Relaxed structures: Cu(111) on Ti2N(101) (anti-rutile structure)

The metal film is strained to fit the substrate, and the learned potential PET-MAD placed it. DFT then relaxed the substrate's upper half and the film's two nearest planes, with the rest of the film rigid.

The substrate's slab alone (24 N and 48 Ti atoms), relaxed in r2SCAN+rVV10:
72
Lattice="0 4.9249 0 -17.3292 0 0 0 0 28.3396" pbc="T T F"
Ti -15.796 3.407 5.503
Ti -10.02 3.407 5.503
Ti -4.244 3.407 5.503
Ti -12.914 3.975 5.5
Ti -7.138 3.975 5.5
Ti -1.361 3.975 5.5
N -14.656 0.057 5.941
N -8.88 0.057 5.941
N -3.103 0.057 5.941
N -11.767 2.407 5.941
N -5.99 2.407 5.941
N -0.214 2.407 5.941
Ti -16.399 0.906 6.745
Ti -10.623 0.906 6.745
Ti -4.846 0.906 6.745
Ti -13.51 1.556 6.743
Ti -7.734 1.556 6.743
Ti -1.957 1.556 6.743
Ti -11.686 3.438 7.863
Ti -5.91 3.438 7.863
Ti -0.134 3.438 7.863
Ti -14.575 3.948 7.863
Ti -8.798 3.948 7.863
Ti -3.022 3.948 7.863
N -16.274 0.007 8.602
N -10.498 0.007 8.602
N -4.722 0.007 8.602
N -13.387 2.455 8.602
N -7.61 2.455 8.602
N -1.834 2.455 8.602
Ti -12.151 1.001 9.362
Ti -6.374 1.001 9.362
Ti -0.598 1.001 9.362
Ti -15.039 1.462 9.362
Ti -9.263 1.462 9.362
Ti -3.486 1.462 9.362
Ti -13.305 3.443 10.426
Ti -7.529 3.443 10.426
Ti -1.752 3.443 10.426
Ti -16.194 3.942 10.426
Ti -10.417 3.942 10.426
Ti -4.641 3.942 10.426
N -14.975 2.467 11.173
N -9.198 2.467 11.173
N -3.422 2.467 11.173
N -12.087 4.918 11.172
N -6.311 4.918 11.172
N -0.534 4.918 11.172
Ti -13.802 0.957 11.902
Ti -8.026 0.957 11.902
Ti -2.249 0.957 11.902
Ti -16.69 1.504 11.902
Ti -10.914 1.504 11.902
Ti -5.138 1.504 11.902
Ti -14.84 3.352 13.039
Ti -9.064 3.352 13.039
Ti -3.287 3.352 13.039
Ti -11.952 4.034 13.038
Ti -6.175 4.034 13.038
Ti -0.399 4.034 13.038
N -16.598 2.521 13.835
N -10.822 2.521 13.835
N -5.045 2.521 13.835
N -13.71 4.864 13.835
N -7.933 4.864 13.835
N -2.157 4.864 13.835
Ti -15.473 0.929 14.258
Ti -9.696 0.929 14.258
Ti -3.92 0.929 14.258
Ti -12.587 1.533 14.256
Ti -6.811 1.533 14.256
Ti -1.034 1.533 14.256

The strained film alone (64 Cu atoms), relaxed in r2SCAN+rVV10:
64
Lattice="0 4.9249 0 -17.3292 0 0 0 0 28.3396" pbc="T T F"
Cu -14.752 0.215 16.555
Cu -10.42 0.215 16.555
Cu -6.087 0.215 16.555
Cu -1.755 0.215 16.555
Cu -16.918 1.446 16.555
Cu -12.586 1.446 16.555
Cu -8.254 1.446 16.555
Cu -3.921 1.446 16.555
Cu -14.752 2.677 16.555
Cu -10.42 2.677 16.555
Cu -6.087 2.677 16.555
Cu -1.755 2.677 16.555
Cu -16.918 3.909 16.555
Cu -12.586 3.909 16.555
Cu -8.254 3.909 16.555
Cu -3.921 3.909 16.555
Cu -13.313 0.215 18.616
Cu -8.98 0.215 18.616
Cu -4.648 0.215 18.616
Cu -0.316 0.215 18.616
Cu -15.479 1.446 18.616
Cu -11.147 1.446 18.616
Cu -6.814 1.446 18.616
Cu -2.482 1.446 18.616
Cu -13.313 2.677 18.616
Cu -8.98 2.677 18.616
Cu -4.648 2.677 18.616
Cu -0.316 2.677 18.616
Cu -15.479 3.908 18.616
Cu -11.147 3.908 18.616
Cu -6.814 3.908 18.616
Cu -2.482 3.908 18.616
Cu -16.204 0.215 20.681
Cu -11.872 0.215 20.681
Cu -7.539 0.215 20.681
Cu -3.207 0.215 20.681
Cu -14.038 1.446 20.681
Cu -9.706 1.446 20.681
Cu -5.373 1.446 20.681
Cu -1.041 1.446 20.681
Cu -16.204 2.677 20.681
Cu -11.872 2.677 20.681
Cu -7.539 2.677 20.681
Cu -3.207 2.677 20.681
Cu -14.038 3.908 20.681
Cu -9.706 3.908 20.681
Cu -5.373 3.908 20.681
Cu -1.041 3.908 20.681
Cu -14.76 0.215 22.736
Cu -10.428 0.215 22.736
Cu -6.095 0.215 22.736
Cu -1.763 0.215 22.736
Cu -16.926 1.446 22.736
Cu -12.594 1.446 22.736
Cu -8.262 1.446 22.736
Cu -3.929 1.446 22.736
Cu -14.76 2.677 22.736
Cu -10.428 2.677 22.736
Cu -6.095 2.677 22.736
Cu -1.763 2.677 22.736
Cu -16.926 3.909 22.736
Cu -12.594 3.909 22.736
Cu -8.262 3.909 22.736
Cu -3.929 3.909 22.736
